Relaxed structures: Pnma IrSi(101) on Pnma YF3(010)

2 cells of IrSi(101) on 2 of YF3(010), with [010] along [100]; the film is strained by +4.1% and −1.9% in the plane and −0.5% along its normal. The learned potential PET-MAD placed the film on the substrate, for up to three pairs of terminations. DFT then relaxed up to 6 Å on each side of the interface, with the rest of the substrate held and the rest of the film rigid, and the same atoms of each slab alone.

The interface (72 F, 24 Ir, 24 Si and 24 Y atoms), relaxed in r2SCAN+rVV10:
144
Lattice="0 6.3697 0 -8.6792 0 0 0 0 46.08" pbc="T T F"
F -4.939 1.006 6.504
F -0.599 1.006 6.504
F -5.91 4.191 6.504
F -1.571 4.191 6.504
F -6.954 0.131 7.728
F -2.614 0.131 7.728
F -8.231 3.318 7.729
F -3.891 3.318 7.729
Y -6.168 2.375 7.773
Y -1.828 2.375 7.773
Y -4.68 5.559 7.772
Y -0.341 5.559 7.772
F -4.889 1.052 9.089
F -0.55 1.052 9.089
F -5.959 4.237 9.09
F -1.619 4.237 9.09
F -7.028 2.14 9.923
F -2.689 2.14 9.923
F -8.159 5.327 9.923
F -3.819 5.327 9.923
Y -8.407 0.836 11.215
Y -4.067 0.836 11.215
F -4.709 3.051 11.224
F -0.369 3.051 11.224
Y -6.786 4.021 11.216
Y -2.446 4.021 11.216
F -6.138 6.234 11.225
F -1.799 6.234 11.225
F -7.02 2.127 12.504
F -2.68 2.127 12.504
F -8.169 5.311 12.504
F -3.829 5.311 12.504
F -4.85 1.058 13.366
F -0.511 1.058 13.366
F -5.999 4.243 13.366
F -1.659 4.243 13.366
F -6.879 0.134 14.644
F -2.539 0.134 14.644
Y -6.238 2.351 14.644
Y -1.898 2.351 14.644
F -8.31 3.319 14.644
F -3.97 3.319 14.644
Y -4.611 5.535 14.644
Y -0.272 5.535 14.644
F -4.85 1.058 15.921
F -0.511 1.058 15.921
F -5.999 4.243 15.921
F -1.659 4.243 15.921
F -7.02 2.127 16.784
F -2.68 2.127 16.784
F -8.169 5.311 16.784
F -3.829 5.311 16.784
Y -8.408 0.834 18.061
Y -4.068 0.834 18.061
F -4.709 3.051 18.061
F -0.369 3.051 18.061
Y -6.781 4.019 18.061
Y -2.441 4.019 18.061
F -6.14 6.236 18.061
F -1.801 6.236 18.061
F -7.02 2.127 19.339
F -2.68 2.127 19.339
F -8.169 5.311 19.339
F -3.829 5.311 19.339
F -4.85 1.058 20.201
F -0.511 1.058 20.201
F -5.999 4.243 20.201
F -1.659 4.243 20.201
F -6.879 0.138 21.469
F -2.546 0.141 21.471
Y -6.233 2.353 21.475
Y -1.89 2.352 21.48
F -8.307 3.324 21.467
F -3.962 3.325 21.469
Y -4.617 5.535 21.477
Y -0.275 5.54 21.476
F -4.86 1.048 22.77
F -0.528 1.045 22.772
F -5.981 4.228 22.772
F -1.646 4.238 22.77
F -7.057 2.124 23.581
F -2.72 2.144 23.607
F -8.124 5.312 23.584
F -3.787 5.324 23.603
Y -8.351 0.802 24.913
Y -4.04 0.828 24.895
F -0.437 3.034 24.937
Y -6.831 3.985 24.91
Y -2.463 4.017 24.903
F -6.067 6.217 24.944
F -1.739 6.25 24.933
F -4.761 3.065 24.951
F -7.072 2.144 26.112
F -8.116 5.323 26.124
F -2.76 2.171 26.157
F -3.736 5.364 26.155
Si -3.162 2.284 28.595
Si -3.15 5.491 28.619
Si -7.983 2.295 28.95
Si -7.986 5.482 29.007
Ir -1.236 0.704 29.134
Ir -1.251 3.885 29.13
Ir -5.514 2.297 29.294
Ir -5.51 5.48 29.32
Ir -7.543 3.857 30.848
Ir -7.537 0.738 30.853
Si -5.014 0.713 31.002
Ir -3.115 2.286 30.968
Si -5.006 3.879 31
Ir -3.121 5.489 30.975
Si -1.221 0.706 31.538
Si -1.23 3.888 31.534
Si -7.977 2.298 32.618
Si -7.965 5.481 32.589
Si -4.191 2.296 33.11
Si -4.196 5.481 33.113
Ir -6.029 0.707 33.247
Ir -6.03 3.884 33.244
Ir -1.656 2.298 33.32
Ir -1.652 5.482 33.314
Ir -3.698 0.704 34.961
Ir -8.027 2.297 35
Ir -3.698 3.889 34.961
Ir -8.027 5.481 35
Si -1.166 0.708 35.175
Si -1.166 3.893 35.175
Si -6.074 0.699 35.676
Si -6.074 3.884 35.676
Si -4.159 2.296 36.729
Si -4.159 5.481 36.729
Ir -2.256 0.705 37.31
Si -0.362 2.292 37.271
Ir -2.256 3.89 37.31
Si -0.362 5.477 37.271
Ir -6.541 2.293 37.396
Ir -6.541 5.478 37.396
Ir -8.549 0.698 38.974
Ir -8.549 3.883 38.974
Ir -4.159 2.291 39.105
Ir -4.159 5.476 39.105
Si -6.117 0.7 39.276
Si -6.117 3.885 39.276
Si -2.245 0.695 39.667
Si -2.245 3.88 39.667

The strained slab of Pnma IrSi(101) alone (24 Ir and 24 Si atoms), relaxed in r2SCAN+rVV10:
48
Lattice="0 6.3697 0 -8.6792 0 0 0 0 25.6" pbc="T T F"
Si -3.186 5.488 7.25
Si -3.185 2.303 7.25
Si -8.005 2.303 7.654
Si -8.004 5.488 7.652
Ir -1.254 0.71 7.813
Ir -1.254 3.896 7.813
Ir -5.541 2.303 7.98
Ir -5.541 5.487 7.979
Ir -7.553 0.71 9.524
Ir -7.553 3.896 9.524
Ir -3.132 2.303 9.618
Ir -3.131 5.487 9.617
Si -5.027 0.71 9.659
Si -5.027 3.895 9.659
Si -1.242 0.711 10.199
Si -1.242 3.896 10.199
Si -7.987 2.303 11.267
Si -7.987 5.488 11.268
Si -4.204 2.302 11.767
Si -4.204 5.487 11.767
Ir -6.038 0.709 11.91
Ir -6.038 3.894 11.91
Ir -1.673 2.303 11.98
Ir -1.673 5.488 11.98
Ir -3.714 0.709 13.625
Ir -3.714 3.894 13.625
Ir -8.043 2.302 13.664
Ir -8.043 5.487 13.664
Si -1.183 0.713 13.84
Si -1.183 3.898 13.84
Si -6.091 0.704 14.34
Si -6.091 3.889 14.34
Si -4.175 2.301 15.394
Si -4.175 5.486 15.394
Si -0.379 2.298 15.935
Si -0.379 5.483 15.935
Ir -2.273 0.711 15.975
Ir -2.273 3.896 15.975
Ir -6.557 2.299 16.06
Ir -6.557 5.484 16.06
Ir -8.565 0.703 17.639
Ir -8.565 3.888 17.639
Ir -4.176 2.297 17.769
Ir -4.176 5.481 17.769
Si -6.134 0.705 17.94
Si -6.134 3.89 17.94
Si -2.262 0.7 18.331
Si -2.262 3.885 18.331
